Relaxed structures: P-3m1 MgI2(0001) on P-3m1 CaMg2As2(0001)

7 cells of MgI2(0001) on 7 of CaMg2As2(0001), with [5-1-40] along [5-4-10]; the film is strained by +4.3% and +4.3% in the plane and −2.4% along its normal. The learned potential PET-MAD placed the film on the substrate, for up to three pairs of terminations. DFT then relaxed up to 6 Å on each side of the interface, with the rest of the substrate held and the rest of the film rigid, and the same atoms of each slab alone.

The interface (42 As, 21 Ca, 42 I and 63 Mg atoms), relaxed in r2SCAN+rVV10:
168
Lattice="-2.1677 11.2638 0 -8.6709 -7.5092 0 0 0 51.84" pbc="T T F"
Mg -8.674 -2.499 6.526
Mg -4.338 -2.499 6.526
Mg -6.506 1.256 6.526
Mg -2.171 1.256 6.526
Mg -8.674 5.011 6.526
Mg -4.338 5.011 6.526
Mg -2.171 8.765 6.526
As -8.673 -5.003 7.145
As -6.505 -1.248 7.145
As -2.17 -1.248 7.145
As -8.673 2.506 7.145
As -4.337 2.506 7.145
As -6.505 6.261 7.145
As -2.17 6.261 7.145
Ca -8.667 -7.505 8.979
Ca -6.5 -3.75 8.979
Ca -8.667 0.004 8.979
Ca -4.332 0.004 8.979
Ca -6.5 3.759 8.979
Ca -2.164 3.759 8.979
Ca -4.332 7.513 8.979
As -8.671 -2.504 10.727
As -4.335 -2.504 10.727
As -6.503 1.251 10.727
As -2.167 1.251 10.727
As -8.671 5.006 10.727
As -4.335 5.006 10.727
As -2.167 8.76 10.727
Mg -8.671 -5.006 11.546
Mg -6.503 -1.251 11.546
Mg -2.168 -1.251 11.546
Mg -8.671 2.503 11.546
Mg -4.335 2.503 11.546
Mg -6.503 6.258 11.546
Mg -2.168 6.258 11.546
Mg -8.671 -2.503 13.448
Mg -4.335 -2.503 13.448
Mg -6.503 1.252 13.448
Mg -2.168 1.252 13.448
Mg -8.671 5.006 13.448
Mg -4.335 5.006 13.448
Mg -2.168 8.761 13.448
As -8.671 -5.006 14.266
As -6.503 -1.251 14.266
As -2.168 -1.251 14.266
As -8.671 2.503 14.266
As -4.335 2.503 14.266
As -6.503 6.258 14.266
As -2.168 6.258 14.266
Ca -6.503 -3.755 16.046
Ca -8.671 0 16.046
Ca -4.335 0 16.046
Ca 0 0 16.046
Ca -6.503 3.755 16.046
Ca -2.168 3.755 16.046
Ca -4.335 7.509 16.046
As -8.671 -2.503 17.826
As -4.335 -2.503 17.826
As -6.503 1.252 17.826
As -2.168 1.252 17.826
As -8.671 5.006 17.826
As -4.335 5.006 17.826
As -2.168 8.761 17.826
Mg -8.671 -5.006 18.645
Mg -6.503 -1.251 18.645
Mg -2.168 -1.251 18.645
Mg -8.671 2.503 18.645
Mg -4.335 2.503 18.645
Mg -6.503 6.258 18.645
Mg -2.168 6.258 18.645
Mg -8.671 -2.503 20.547
Mg -4.335 -2.503 20.547
Mg -6.503 1.252 20.547
Mg -2.168 1.252 20.547
Mg -8.671 5.006 20.547
Mg -4.335 5.006 20.547
Mg -2.168 8.761 20.547
As -8.671 -5.005 21.364
As -6.501 -1.251 21.36
As -2.169 -1.25 21.361
As -8.671 2.501 21.363
As -4.336 2.501 21.36
As -6.502 6.257 21.364
As -2.167 6.258 21.366
Ca -6.497 -3.742 23.119
Ca -8.66 -0.004 23.125
Ca -4.338 0.001 23.138
Ca -0.011 -0.004 23.119
Ca -6.495 3.743 23.122
Ca -2.178 3.75 23.123
Ca -4.336 7.518 23.125
As -8.671 4.999 24.917
As -8.656 -2.493 24.951
As -4.319 -2.503 24.966
As -6.509 1.237 24.967
As -2.178 1.269 24.959
As -4.332 4.994 24.961
As -2.184 8.762 24.959
Mg -8.669 -5.001 25.542
Mg -6.49 -1.261 25.625
Mg -2.164 -1.234 25.614
Mg -8.677 2.494 25.559
Mg -4.351 2.501 25.625
Mg -6.499 6.253 25.552
Mg -2.166 6.255 25.557
I -5.897 -1.773 28.865
I -1.826 -0.24 28.873
I -9.235 0.912 28.88
I -5.19 2.51 28.862
I -1.212 4.082 28.883
I -4.628 6.793 28.873
I -8.638 5.19 28.95
Mg -8.938 -5.711 30.536
Mg -4.912 -4.137 30.522
Mg -8.331 -1.427 30.478
Mg -4.303 0.171 30.471
Mg -7.728 2.855 30.526
Mg -3.673 4.46 30.469
Mg -3.075 8.749 30.475
I -7.397 -3.73 32.113
I -3.406 -2.152 32.09
I -6.762 0.549 32.09
I -2.748 2.11 32.091
I -10.209 3.204 32.112
I -6.135 4.799 32.105
I -2.134 6.436 32.074
I -5.852 -1.796 35.584
I -1.826 -0.187 35.584
I -9.258 0.886 35.584
I -5.232 2.495 35.584
I -1.207 4.104 35.584
I -8.639 5.177 35.584
I -4.613 6.786 35.584
Mg -8.948 -5.729 37.19
Mg -4.922 -4.12 37.19
Mg -8.329 -1.438 37.19
Mg -4.303 0.171 37.19
Mg -7.709 2.853 37.19
Mg -3.683 4.462 37.19
Mg -3.064 8.753 37.19
I -7.401 -3.763 38.796
I -3.375 -2.154 38.796
I -6.782 0.528 38.796
I -2.756 2.137 38.796
I -10.188 3.21 38.796
I -6.162 4.819 38.796
I -2.137 6.428 38.796
I -5.857 -1.801 42.3
I -1.832 -0.192 42.3
I -9.264 0.881 42.3
I -5.238 2.49 42.3
I -1.212 4.099 42.3
I -8.644 5.172 42.3
I -4.619 6.781 42.3
Mg -8.954 -5.735 43.904
Mg -4.928 -4.126 43.904
Mg -8.334 -1.444 43.904
Mg -4.309 0.165 43.904
Mg -7.715 2.847 43.904
Mg -3.689 4.456 43.904
Mg -3.07 8.747 43.904
I -7.405 -3.767 45.502
I -3.38 -2.158 45.502
I -6.786 0.524 45.502
I -2.76 2.133 45.502
I -10.193 3.206 45.502
I -6.167 4.815 45.502
I -2.141 6.424 45.502

The strained slab of P-3m1 MgI2(0001) alone (42 I and 21 Mg atoms), relaxed in r2SCAN+rVV10:
63
Lattice="-2.1677 11.2638 0 -8.6709 -7.5092 0 0 0 30.24" pbc="T T F"
I -5.843 -1.771 6.809
I -1.817 -0.162 6.809
I -9.249 0.911 6.809
I -5.223 2.52 6.809
I -1.197 4.129 6.809
I -8.63 5.202 6.809
I -4.604 6.811 6.809
Mg -8.938 -5.704 8.404
Mg -4.912 -4.095 8.404
Mg -8.319 -1.413 8.404
Mg -4.293 0.196 8.404
Mg -7.7 2.878 8.404
Mg -3.674 4.487 8.404
Mg -3.054 8.778 8.404
I -7.391 -3.74 10.008
I -3.365 -2.13 10.008
I -6.771 0.551 10.008
I -2.746 2.161 10.008
I -10.178 3.233 10.008
I -6.152 4.842 10.008
I -2.126 6.452 10.008
I -5.842 -1.77 13.514
I -1.816 -0.161 13.514
I -9.248 0.911 13.514
I -5.223 2.521 13.514
I -1.197 4.13 13.514
I -8.629 5.202 13.514
I -4.603 6.811 13.514
Mg -8.938 -5.703 15.12
Mg -4.912 -4.094 15.12
Mg -8.319 -1.412 15.12
Mg -4.293 0.197 15.12
Mg -7.7 2.879 15.12
Mg -3.674 4.488 15.12
Mg -3.055 8.779 15.12
I -7.391 -3.737 16.726
I -3.366 -2.128 16.726
I -6.772 0.554 16.726
I -2.746 2.163 16.726
I -10.178 3.236 16.726
I -6.153 4.845 16.726
I -2.127 6.454 16.726
I -5.848 -1.775 20.23
I -1.822 -0.166 20.23
I -9.254 0.907 20.23
I -5.228 2.516 20.23
I -1.203 4.125 20.23
I -8.635 5.198 20.23
I -4.609 6.807 20.23
Mg -8.944 -5.709 21.833
Mg -4.918 -4.1 21.833
Mg -8.325 -1.418 21.833
Mg -4.299 0.191 21.833
Mg -7.705 2.873 21.833
Mg -3.68 4.482 21.833
Mg -3.06 8.773 21.833
I -7.396 -3.741 23.431
I -3.37 -2.132 23.431
I -6.777 0.55 23.431
I -2.751 2.159 23.431
I -10.183 3.231 23.431
I -6.157 4.841 23.431
I -2.131 6.45 23.431
